Relaxed crystal structures

KNb2CTe2 (P-3m1), relaxed in r2SCAN:
{"group": "P-3m1", "cell": {"a": 3.583, "c": 11.462}, "sites": [["K", "1b", 0, 0, 0.5], ["Nb", "2d", "1/3", "2/3", 0.0888], ["Te", "2d", "1/3", "2/3", 0.7369], ["C", "1a", 0, 0, 0]]}

TlNb2CTe2 (P-3m1), relaxed in r2SCAN:
{"group": "P-3m1", "cell": {"a": 3.445, "c": 12.628}, "sites": [["Tl", "1b", 0, 0, 0.5], ["Nb", "2d", "1/3", "2/3", 0.0866], ["Te", "2d", "1/3", "2/3", 0.7525], ["C", "1a", 0, 0, 0]]}

HgNb2CTe2 (P-3m1), relaxed in r2SCAN:
{"group": "P-3m1", "cell": {"a": 3.429, "c": 13.153}, "sites": [["Hg", "1b", 0, 0, 0.5], ["Nb", "2d", "1/3", "2/3", 0.0845], ["Te", "2d", "1/3", "2/3", 0.7616], ["C", "1a", 0, 0, 0]]}

Zr2Nb2Pb2C3 (P-3m1), relaxed in r2SCAN:
{"group": "P-3m1", "cell": {"a": 3.282, "c": 16.774}, "sites": [["C", "1a", 0, 0, 0], ["Zr", "2d", "1/3", "2/3", 0.0793], ["C", "2d", "1/3", "2/3", 0.8326], ["Nb", "2c", 0, 0, 0.232], ["Pb", "2d", "1/3", "2/3", 0.3856]]}

Nb4Tl2C3 (P-3m1), relaxed in r2SCAN:
{"group": "P-3m1", "cell": {"a": 3.191, "c": 15.354}, "sites": [["C", "1a", 0, 0, 0], ["Nb", "2d", "1/3", "2/3", 0.0864], ["C", "2d", "1/3", "2/3", 0.8292], ["Nb", "2c", 0, 0, 0.2449], ["Tl", "2d", "1/3", "2/3", 0.4093]]}

TlNb2CTe2 (P-3m1), relaxed in PBEsol:
{"group": "P-3m1", "cell": {"a": 3.387, "c": 12.388}, "sites": [["Tl", "1b", 0, 0, 0.5], ["Nb", "2d", "1/3", "2/3", 0.089], ["Te", "2d", "1/3", "2/3", 0.7464], ["C", "1a", 0, 0, 0]]}

InNb2CTe2 (P-3m1), relaxed in r2SCAN:
{"group": "P-3m1", "cell": {"a": 3.426, "c": 12.62}, "sites": [["In", "1b", 0, 0, 0.5], ["Nb", "2d", "1/3", "2/3", 0.0875], ["Te", "2d", "1/3", "2/3", 0.7512], ["C", "1a", 0, 0, 0]]}

Li5Sc2Nb2C3 (P-3m1), relaxed in r2SCAN:
{"group": "P-3m1", "cell": {"a": 3.224, "c": 23.066}, "sites": [["C", "1a", 0, 0, 0], ["Nb", "2d", "1/3", "2/3", 0.053], ["C", "2d", "1/3", "2/3", 0.8887], ["Sc", "2c", 0, 0, 0.1631], ["Li", "2d", "1/3", "2/3", 0.2835], ["Li", "2d", "1/3", "2/3", 0.6066], ["Li", "1b", 0, 0, 0.5]]}

Li4Sc2Nb2C3 (P-3m1), relaxed in r2SCAN:
{"group": "P-3m1", "cell": {"a": 3.225, "c": 20.577}, "sites": [["C", "1a", 0, 0, 0], ["Nb", "2d", "1/3", "2/3", 0.0594], ["C", "2d", "1/3", "2/3", 0.8753], ["Sc", "2c", 0, 0, 0.1827], ["Li", "2d", "1/3", "2/3", 0.3175], ["Li", "2d", "1/3", "2/3", 0.5599]]}

Li3Sc2Nb2C3 (P-3m1), relaxed in r2SCAN:
{"group": "P-3m1", "cell": {"a": 3.226, "c": 18.201}, "sites": [["C", "1a", 0, 0, 0], ["Nb", "2d", "1/3", "2/3", 0.0671], ["C", "2d", "1/3", "2/3", 0.8591], ["Sc", "2c", 0, 0, 0.2065], ["Li", "2d", "1/3", "2/3", 0.3595], ["Li", "1b", 0, 0, 0.5]]}

Li3Sc3Nb2C4 (P-3m1), relaxed in r2SCAN:
{"group": "P-3m1", "cell": {"a": 3.223, "c": 20.958}, "sites": [["Sc", "1a", 0, 0, 0], ["C", "2d", "1/3", "2/3", 0.067], ["Nb", "2d", "1/3", "2/3", 0.877], ["C", "2c", 0, 0, 0.1878], ["Sc", "2d", "1/3", "2/3", 0.2456], ["Li", "2d", "1/3", "2/3", 0.6216], ["Li", "1b", 0, 0, 0.5]]}

Li3Sc3Nb2C4 (P-3m1), relaxed in PBEsol:
{"group": "P-3m1", "cell": {"a": 3.192, "c": 20.876}, "sites": [["Sc", "1a", 0, 0, 0], ["C", "2d", "1/3", "2/3", 0.0662], ["Nb", "2d", "1/3", "2/3", 0.8776], ["C", "2c", 0, 0, 0.1872], ["Sc", "2d", "1/3", "2/3", 0.2445], ["Li", "2d", "1/3", "2/3", 0.6215], ["Li", "1b", 0, 0, 0.5]]}

Li3Sc3Nb2C4 (R-3m), relaxed in r2SCAN:
{"group": "R-3m", "cell": {"a": 3.225, "c": 62.601}, "sites": [["Sc", "3a", 0, 0, 0], ["C", "6c", 0, 0, 0.3109], ["Nb", "6c", 0, 0, 0.3744], ["C", "6c", 0, 0, 0.0629], ["Sc", "6c", 0, 0, 0.2513], ["Li", "6c", 0, 0, 0.126], ["Li", "3b", 0, 0, 0.5]]}

Li3Sc3Nb2C4 (R-3m), relaxed in PBEsol:
{"group": "R-3m", "cell": {"a": 3.198, "c": 61.471}, "sites": [["Sc", "3a", 0, 0, 0], ["C", "6c", 0, 0, 0.3109], ["Nb", "6c", 0, 0, 0.3748], ["C", "6c", 0, 0, 0.0635], ["Sc", "6c", 0, 0, 0.2505], ["Li", "6c", 0, 0, 0.1268], ["Li", "3b", 0, 0, 0.5]]}
